Relaxed point defects in CaRu2B2 (I4/mmm)

Each is one defect in a periodic cell, named by the atoms that it adds and removes. Nearby atoms may have rearranged, and its site needn't be the most stable one. Unless it was free, the lattice is the bulk crystal's, which may come from another functional.

One interstitial S atom (B26Ca13Ru26S), relaxed in r2SCAN with the lattice free:
66
Lattice="0.0001 0 9.935 -9.9495 -1.9949 -4.9674 1.9843 -9.9462 4.9675" pbc="T T T"
Ru -7.943 -2.003 -2.488
B -5.937 -2.009 -1.93
B -9.921 -1.996 -1.819
Ca -7.943 -7.997 0.005
Ca -4.285 -4.298 0.004
Ca -8.026 -3.972 0.005
S -2.417 -2.433 0.004
B -9.921 -1.996 1.828
B -1.942 -1.963 1.816
B -5.958 -9.962 1.874
B -5.963 -5.988 1.903
B -1.988 -5.961 1.938
B -5.937 -2.009 1.939
Ru -7.941 -9.965 2.494
Ru -3.968 -9.955 2.48
Ru -5.96 -7.974 2.498
Ru -1.984 -7.973 2.484
Ru -7.959 -5.992 2.476
Ru -3.976 -5.983 2.523
Ru 0.014 -5.984 2.49
Ru -5.964 -4 2.517
Ru -7.943 -2.003 2.497
Ru -1.974 -3.985 2.6
Ru -3.961 -1.995 2.6
Ru 0.02 -1.999 2.575
B -7.952 -7.976 3.103
B -3.968 -7.981 3.11
B -7.975 -4.001 3.075
B -3.976 -3.995 3.177
B 0.009 -4.002 3.168
Ca -5.951 -9.972 4.972
Ca -1.989 -9.982 4.972
Ca -5.993 -6 4.972
Ca -1.967 -5.912 4.972
Ca -5.894 -2.008 4.972
Ca -2.024 -2.034 4.972
B -7.952 -7.976 6.841
B -3.968 -7.981 6.834
B -3.976 -3.995 6.767
B 0.009 -4.002 6.776
B 0.011 -7.988 6.876
B -7.975 -4.001 6.869
Ru -1.974 -3.985 7.344
Ru -3.961 -1.995 7.344
Ru -5.96 -7.974 7.446
Ru -3.976 -5.983 7.421
Ru -5.964 -4 7.427
Ru 0.021 -1.999 7.369
Ru -7.941 -9.965 7.45
Ru -3.968 -9.955 7.464
Ru 0.014 -9.945 7.545
Ru -1.984 -7.973 7.46
Ru -7.959 -5.992 7.468
Ru 0.014 -5.984 7.454
B -5.963 -5.988 8.041
B -1.988 -5.961 8.006
B -5.958 -9.962 8.07
B -1.987 -9.954 8.137
B -1.942 -1.963 8.127
Ca -3.949 -8.034 9.939
Ca 0.013 -7.972 9.939
Ca -0.042 -4.019 9.939
Ca -0.044 -0.085 9.939
B -1.987 -9.954 11.742
Ru 0.014 -9.945 12.334
B 0.011 -7.988 13.003
